Relaxed surfaces of Ti2GaGeFeCo3 (Cmme)

Miller indices refer to the conventional cell with roughly a = 8.2 Å, b = 8.2 Å, c = 5.8 Å. A slab's termination, or an adsorbate's site, needn't be the most stable one. Unless it was free, the lattice is the bulk crystal's, which may come from another functional.

A (100) slab (18 Co, 6 Fe, 6 Ga, 6 Ge and 12 Ti atoms), relaxed in r2SCAN with the first 16 atoms held:
48
Lattice="5.6645 0 0 0 8.3144 0 0 0 25.1047" pbc="T T F"
Co 1.424 0 11.512
Co 4.24 0 11.512
Ga 0 2.079 11.512
Ti 2.832 2.079 11.512
Co 1.424 4.157 11.512
Co 4.24 4.157 11.512
Ga 0 6.236 11.512
Ti 2.832 6.236 11.512
Ti 0 0 13.593
Ge 2.832 0 13.593
Co 1.42 2.079 13.593
Fe 4.23 2.079 13.593
Ti 0 4.157 13.593
Ge 2.832 4.157 13.593
Fe 1.435 6.236 13.593
Co 4.245 6.236 13.593
Ga 5.663 2.079 7.299
Ga 0.001 6.236 7.299
Co 4.299 0.004 7.439
Ti 2.808 2.079 7.391
Co 1.366 4.161 7.439
Co 4.299 4.153 7.439
Ti 2.856 6.236 7.391
Co 1.366 8.31 7.439
Ti 0 0 9.448
Ge 2.832 0 9.414
Fe 1.451 2.079 9.424
Co 4.239 2.079 9.425
Ti 0 4.157 9.448
Ge 2.832 4.157 9.414
Co 1.426 6.236 9.425
Fe 4.214 6.236 9.424
Co 1.41 0 15.68
Co 4.255 0 15.68
Ti 2.838 2.079 15.663
Ga 5.663 2.079 15.687
Co 1.41 4.157 15.68
Co 4.255 4.157 15.68
Ga 0.002 6.236 15.687
Ti 2.826 6.236 15.663
Ti 0 0 17.726
Co 4.205 2.079 17.706
Ti 0 4.157 17.726
Co 1.46 6.236 17.706
Ge 2.832 0 17.806
Fe 1.497 2.079 17.787
Ge 2.832 4.157 17.806
Fe 4.168 6.236 17.787

A (010) slab (18 Co, 6 Fe, 6 Ga, 6 Ge and 12 Ti atoms), relaxed in r2SCAN with the first 16 atoms held:
48
Lattice="5.6645 0 0 0 8.3238 0 0 0 25.093" pbc="T T F"
Fe 1.435 0 11.507
Co 4.245 0 11.507
Ga 0 2.081 11.507
Ti 2.832 2.081 11.507
Co 1.42 4.162 11.507
Fe 4.23 4.162 11.507
Ga 0 6.243 11.507
Ti 2.832 6.243 11.507
Ti 0 0 13.586
Ge 2.832 0 13.586
Co 1.424 2.081 13.586
Co 4.24 2.081 13.586
Ti 0 4.162 13.586
Ge 2.832 4.162 13.586
Co 1.424 6.243 13.586
Co 4.24 6.243 13.586
Fe 4.313 0 7.343
Ga 0 2.081 7.278
Fe 1.352 4.162 7.343
Ga 0 6.243 7.278
Co 1.379 0 7.428
Ti 2.832 2.081 7.374
Co 4.285 4.162 7.427
Ti 2.832 6.243 7.374
Ti 0.006 0 9.436
Ge 2.825 0 9.423
Co 1.435 2.085 9.423
Co 4.23 2.077 9.423
Ge 2.839 4.162 9.423
Ti 5.658 4.162 9.436
Co 1.435 6.239 9.423
Co 4.23 6.247 9.423
Co 1.413 0 15.677
Fe 4.251 0 15.677
Ga 0 2.081 15.685
Ti 2.832 2.081 15.653
Fe 1.414 4.162 15.677
Co 4.251 4.162 15.677
Ga 0 6.243 15.685
Ti 2.832 6.243 15.653
Ti 5.642 0 17.699
Co 1.478 2.077 17.696
Co 4.187 2.084 17.696
Ti 0.023 4.162 17.699
Co 1.478 6.246 17.696
Co 4.187 6.239 17.696
Ge 2.83 0 17.775
Ge 2.835 4.162 17.775

A (111) slab (18 Co, 6 Fe, 6 Ga, 6 Ge and 12 Ti atoms, net moment 0.3 μB), relaxed in r2SCAN with the first 16 atoms held:
48
Lattice="5.8825 0 0 -0.0066 8.1664 0 0 0 24.9202" pbc="T T F"
Ge 0 1.965 11.444
Ti 2.941 1.965 11.444
Fe 1.469 3.993 11.43
Co 4.41 4 11.438
Ga -0.003 6.048 11.444
Ti 2.938 6.048 11.444
Co 1.466 8.095 11.45
Fe 4.407 8.102 11.457
Co 1.472 1.882 13.478
Co 4.414 1.885 13.481
Ti 0 3.929 13.484
Ga 2.941 3.929 13.484
Co 1.469 5.973 13.486
Co 4.41 5.976 13.49
Ti -0.003 8.012 13.484
Ge 2.938 8.012 13.484
Ga 5.877 2.106 7.233
Ti 2.935 2.098 7.328
Ge 0.003 6.172 7.258
Ti 2.943 6.181 7.334
Fe 1.387 0.043 7.387
Fe 4.48 4.159 7.402
Co 4.488 0.035 7.482
Co 1.417 4.137 7.501
Co 1.485 2.035 9.379
Co 4.388 2.054 9.383
Ti 0.006 4.076 9.407
Ge 2.925 4.072 9.408
Co 1.49 6.128 9.388
Co 4.384 6.111 9.386
Ga 2.946 8.161 9.405
Ti 5.866 8.153 9.413
Ga 0.002 1.822 15.545
Ti 2.945 1.834 15.512
Co 1.45 3.868 15.527
Fe 4.451 3.875 15.541
Ge 0 5.909 15.545
Ti 2.938 5.908 15.521
Fe 1.438 7.936 15.534
Co 4.425 7.939 15.537
Co 1.581 1.79 17.464
Co 4.305 1.79 17.465
Co 1.526 5.845 17.452
Co 4.352 5.854 17.455
Ge 2.947 3.836 17.627
Ti 5.853 3.814 17.558
Ti 0.03 7.917 17.565
Ga 2.933 7.885 17.661

A (131) slab (30 Co, 10 Fe, 10 Ga, 10 Ge and 20 Ti atoms, net moment 3.9 μB), relaxed in r2SCAN with the first 24 atoms held:
80
Lattice="8.1664 0 0 0.3035 10.056 0 0 0 26.6456" pbc="T T F"
Ti 1.962 0.064 12.132
Ti 6.045 0.064 12.132
Co 2.044 2.573 12.135
Fe 6.108 2.589 12.124
Ga 2.114 5.092 12.132
Ge 6.197 5.092 12.132
Co 2.184 7.611 12.128
Fe 6.286 7.595 12.139
Co 3.997 0.928 13.321
Co 8.088 0.921 13.327
Ti 4.078 3.437 13.325
Ti 8.162 3.437 13.325
Co 4.16 5.947 13.329
Co 8.235 5.954 13.323
Ga 4.23 8.465 13.325
Ge 8.313 8.465 13.325
Ge 1.96 1.783 14.518
Ga 6.043 1.783 14.518
Fe 2.049 4.286 14.526
Co 6.113 4.302 14.515
Ti 2.112 6.811 14.518
Ti 6.195 6.811 14.518
Fe 2.174 9.336 14.511
Co 6.276 9.32 14.522
Ge 6.139 1.532 7.435
Fe 6.385 9.135 7.351
Fe 6.263 3.998 7.481
Ti 6.294 6.529 7.513
Ti 4.038 0.034 8.54
Ge 0.161 4.987 8.513
Ga 4.177 5.01 8.462
Ti 8.161 0.002 8.577
Co 8.155 2.503 8.551
Co 4.338 7.499 8.647
Co 8.343 7.476 8.598
Co 4.264 2.546 8.668
Fe 2.176 5.976 9.564
Ge 2.274 8.459 9.647
Fe 2.059 0.891 9.729
Ti 2.119 3.389 9.658
Co 6.121 0.788 9.78
Ti 6.191 3.344 9.8
Co 6.277 5.856 9.768
Ga 6.338 8.376 9.769
Ge 4.07 1.733 10.941
Ga 8.179 1.727 10.929
Co 4.143 4.25 10.934
Ti 4.222 6.756 10.937
Ti 8.312 6.752 10.941
Co 4.303 9.289 10.915
Co 8.405 9.267 10.923
Co 8.251 4.25 10.955
Ti 3.909 0.128 15.717
Ti 8.03 0.131 15.718
Co 3.974 2.631 15.7
Co 8.107 2.626 15.686
Ge 4.059 5.147 15.718
Ga 8.181 5.144 15.711
Co 4.141 7.657 15.716
Co 8.247 7.651 15.723
Ti 6.045 3.511 16.829
Co 1.889 0.968 16.936
Fe 5.972 0.986 16.891
Co 2.055 5.985 16.909
Fe 6.116 6.083 16.87
Ge 6.209 8.548 16.879
Ti 1.946 3.501 16.984
Ga 2.113 8.503 16.961
Co 7.96 4.291 18.017
Co 8.209 9.435 18.013
Co 4.2 9.474 18.039
Ge 8.075 1.847 18.128
Ga 3.917 1.892 18.134
Co 4.103 4.377 18.064
Ti 8.186 6.805 18.09
Ti 4.115 6.871 18.067
Co 6.045 2.882 19.046
Ti 5.95 0.307 19.11
Co 6.175 7.78 19.147
Ga 6.106 5.329 19.291
